Relaxed surfaces of AgSbTe (C2/m)

Miller indices refer to the conventional cell with roughly a = 8.1 Å, b = 4.6 Å, c = 9.6 Å, beta = 90.3°. A slab's termination, or an adsorbate's site, needn't be the most stable one. Unless it was free, the lattice is the bulk crystal's, which may come from another functional.

A (001) slab (4 Ag, 4 Sb and 4 Te atoms), relaxed in r2SCAN+rVV10:
12
Lattice="4.579 0 0 -2.2895 3.895 0 0 0 31.9889" pbc="T T F"
Te 2.289 0.993 7.986
Ag 0 2.288 8.621
Sb 2.289 2.427 10.562
Sb 0 1.236 12.074
Te 0 3.329 14.152
Ag 2.289 2.437 15.407
Ag 0 1.458 16.582
Te 2.289 0.566 17.837
Sb 2.289 2.659 19.915
Sb 0 1.468 21.427
Ag 2.289 1.607 23.368
Te 0 2.902 24.003

A (312) slab (18 Ag, 18 Sb and 18 Te atoms), relaxed in r2SCAN+rVV10:
54
Lattice="7.896 0 0 0.0716 10.4042 0 0 0 31.9855" pbc="T T F"
Te 1.797 1.033 6.843
Sb 3.973 9.518 7.343
Te 6.365 4.806 7.936
Ag 7.617 0.055 8.217
Sb 3.013 6.983 8.307
Ag 0.121 2.75 8.603
Ag 4.972 2.848 9.323
Sb 0.571 8.048 9.272
Ag 2.559 1.002 9.567
Te 5.335 0.1 9.679
Te 2.389 3.887 10.043
Sb 6.856 5.939 10.446
Sb 4.35 7.409 10.928
Ag 0.822 2.085 11.478
Te 1.647 9.535 11.485
Te 6.161 2.877 12.198
Ag 7.029 0.027 12.353
Sb 3.162 5.17 12.446
Sb 0.593 6.35 13.243
Ag 4.763 0.955 13.612
Te 5.598 8.544 13.678
Te 2.235 1.911 14.191
Ag 3.041 9.382 14.238
Sb 7.162 4.095 14.573
Sb 4.622 5.384 15.357
Te 1.634 7.493 15.65
Ag 0.913 0.03 15.76
Ag 6.984 8.414 16.225
Te 6.263 0.951 16.335
Sb 3.275 3.06 16.628
Sb 0.736 4.349 17.412
Ag 4.928 9.466 17.748
Te 5.662 6.533 17.795
Te 2.371 10.304 18.307
Ag 3.135 7.489 18.373
Sb 7.304 2.094 18.742
Sb 4.735 3.274 19.54
Ag 0.869 8.417 19.632
Te 1.737 5.567 19.788
Ag 7.076 6.359 20.508
Te 6.322 9.313 20.5
Sb 3.548 1.035 21.057
Sb 1.041 2.505 21.54
Te 5.509 4.557 21.943
Te 2.562 8.343 22.306
Ag 5.338 7.442 22.418
Sb 7.326 0.396 22.714
Ag 2.926 5.596 22.663
Ag 7.776 5.693 23.382
Sb 4.884 1.461 23.679
Ag 0.281 8.389 23.768
Te 1.532 3.638 24.049
Sb 3.996 9.33 24.643
Te 6.1 7.41 25.143

A (11-5) slab (14 Ag, 14 Sb and 14 Te atoms), relaxed in r2SCAN+rVV10 with the first 16 atoms held:
42
Lattice="4.5181 0 0 -2.5632 21.8516 0 0 0 25.8346" pbc="T T F"
Sb -1.372 20.796 10.847
Te 0.568 4.314 11.065
Te 1.385 13.515 11.383
Sb 0.761 18.885 11.601
Ag -1.199 11.607 11.861
Ag 0.831 9.789 12.28
Sb 3.389 2.51 12.54
Te 2.765 7.88 12.759
Te -0.936 17.081 13.076
Sb 1.004 0.6 13.294
Ag 0.999 15.173 13.555
Ag -1.489 13.355 13.973
Sb 1.069 6.076 14.233
Te 0.445 11.446 14.452
Te 1.262 20.647 14.769
Sb 3.202 4.166 14.988
Te 2.129 18.665 7.106
Sb 0.271 12.002 7.534
Sb 2.56 13.867 7.495
Te 2.252 6.499 7.823
Ag -0.147 20.036 7.819
Ag 0.009 5.167 8.469
Te 2.404 0.682 8.914
Sb 0.873 17.248 9.146
Ag 0.122 2.123 9.514
Te -0.482 10.184 9.618
Ag 1.631 8.463 9.666
Sb -1.558 15.35 9.944
Ag 2.954 6.198 10.576
Ag -1.124 18.764 15.259
Sb 3.388 9.612 15.891
Te 2.311 14.778 16.216
Ag 0.199 16.498 16.169
Ag 4.271 0.987 16.321
Sb 0.957 7.713 16.688
Te 1.988 2.427 16.92
Ag 1.82 19.794 17.365
Ag 1.977 4.925 18.015
Te -0.423 18.462 18.012
Sb -0.73 11.094 18.34
Sb 1.559 12.959 18.3
Te -0.299 6.296 18.729

A (101) slab (14 Ag, 14 Sb and 14 Te atoms), relaxed in r2SCAN+rVV10:
42
Lattice="4.579 0 0 0 12.1861 0 0 0 32.5574" pbc="T T F"
Te 2.289 0.858 6.738
Sb 2.289 5.675 6.872
Te 0 8.719 7.122
Sb 0 3.843 7.154
Ag 2.289 10.22 7.395
Ag 0 11.741 7.39
Ag 2.289 1.853 9.363
Sb 2.289 6.104 9.722
Sb 0 7.984 9.831
Te 0 3.387 9.985
Ag 0 0.491 10.313
Te 2.289 11.101 10.389
Ag 0 4.387 12.913
Te 2.289 5.864 13.061
Sb 0 8.758 13.174
Sb 2.289 10.609 13.166
Te 0 1.404 13.382
Ag 2.289 2.968 13.508
Ag 2.289 6.859 15.748
Te 0 8.45 16.015
Sb 0 1.077 16.23
Sb 2.289 11.368 16.327
Te 2.289 3.995 16.543
Ag 0 5.586 16.809
Ag 0 9.477 19.049
Te 2.289 11.041 19.176
Sb 0 1.836 19.391
Sb 2.289 3.686 19.383
Te 0 6.58 19.496
Ag 2.289 8.058 19.645
Te 0 1.344 22.168
Ag 2.289 11.954 22.245
Te 2.289 9.058 22.573
Sb 2.289 4.461 22.727
Sb 0 6.34 22.836
Ag 0 10.592 23.194
Ag 2.289 0.704 25.168
Ag 0 2.225 25.162
Te 2.289 3.726 25.435
Sb 2.289 8.602 25.403
Sb 0 6.77 25.686
Te 0 11.587 25.819

A (11-4) slab (12 Ag, 12 Sb and 12 Te atoms), relaxed in r2SCAN+rVV10 with the first 12 atoms held:
36
Lattice="4.5181 0 0 -0.2428 18.364 0 0 0 25.325" pbc="T T F"
Te 1.505 1.478 11.23
Sb 3.266 8.777 11.368
Ag 3.197 17.897 11.53
Ag 0.708 16.048 11.78
Sb 0.881 6.805 11.943
Te 2.643 14.104 12.08
Te 3.703 4.872 13.245
Sb 0.946 12.171 13.382
Ag 1.119 2.928 13.545
Ag 3.149 1.079 13.795
Sb 3.079 10.199 13.957
Te 0.322 17.498 14.095
Te 2.246 13.112 7.051
Sb 0.375 0.311 7.277
Sb 2.663 2.171 7.394
Te 2.226 7.313 7.591
Ag 0.012 11.742 7.655
Ag -0.073 8.642 8.47
Ag 1.516 14.929 9.011
Te 3.924 16.652 9.174
Sb 0.982 5.48 9.322
Ag 2.908 12.642 9.766
Sb 3.049 3.474 9.946
Te 0.509 10.718 10.205
Te 1.318 8.259 15.12
Sb 3.296 15.503 15.379
Ag 3.437 6.334 15.559
Sb 0.846 13.496 16.003
Te 2.422 2.324 16.151
Ag 0.311 4.048 16.313
Ag 1.901 10.335 16.855
Ag 1.815 7.234 17.67
Te 4.12 11.663 17.733
Sb 3.683 16.805 17.931
Sb 1.695 0.301 18.048
Te 4.099 5.865 18.274

A (100) slab (6 Ag, 6 Sb and 6 Te atoms), relaxed in r2SCAN+rVV10:
18
Lattice="4.579 0 0 0 9.3735 0 0 0 24.996" pbc="T T F"
Te 0 7.509 7.143
Sb 2.289 3.905 7.841
Ag 2.289 8.496 8.311
Sb 0 5.39 9.01
Ag 0 0.436 9.137
Te 2.289 1.848 9.806
Te 2.289 7.53 11.163
Sb 0 3.957 11.905
Ag 0 8.698 12.133
Ag 2.289 0.675 12.863
Sb 2.289 5.415 13.091
Te 0 1.842 13.833
Te 0 7.525 15.19
Ag 2.289 8.937 15.859
Sb 2.289 3.982 15.985
Ag 0 0.876 16.685
Sb 0 5.467 17.155
Te 2.289 1.864 17.853

A (100) slab with Sb4Te2 beyond the crystal's formula (12 Ag, 16 Sb and 14 Te atoms), relaxed in r2SCAN+rVV10:
42
Lattice="4.579 0 0 0 18.7469 0 0 0 31.1087" pbc="T T F"
Sb 0 3.819 7.265
Sb 2.289 5.46 8.106
Te 0 2.005 9.369
Te 0 7.728 10.186
Te 0 16.948 10.327
Sb 2.289 3.934 10.605
Sb 2.289 13.403 10.978
Ag 2.289 8.684 11.378
Ag 2.289 18.048 11.406
Sb 0 5.443 11.845
Ag 0 9.953 12.241
Sb 0 14.844 12.202
Ag 0 0.521 12.301
Te 2.289 11.34 12.926
Te 2.289 1.824 13.03
Te 2.289 7.572 14.171
Te 2.289 16.798 14.311
Sb 0 3.98 14.764
Sb 0 13.352 15.108
Ag 0 8.723 15.157
Ag 0 18 15.322
Ag 2.289 0.745 15.786
Sb 2.289 5.393 16.001
Ag 2.289 10.023 15.952
Sb 2.289 14.766 16.344
Te 0 1.948 16.798
Te 0 11.174 16.937
Te 0 16.922 18.079
Te 0 7.405 18.182
Ag 2.289 18.225 18.807
Sb 2.289 3.902 18.907
Ag 2.289 8.792 18.868
Sb 2.289 13.302 19.264
Ag 0 0.698 19.702
Ag 0 10.062 19.73
Sb 0 5.343 20.131
Sb 0 14.812 20.503
Te 2.289 1.798 20.782
Te 2.289 11.018 20.923
Te 2.289 16.74 21.74
Sb 0 13.286 23.003
Sb 2.289 14.926 23.844
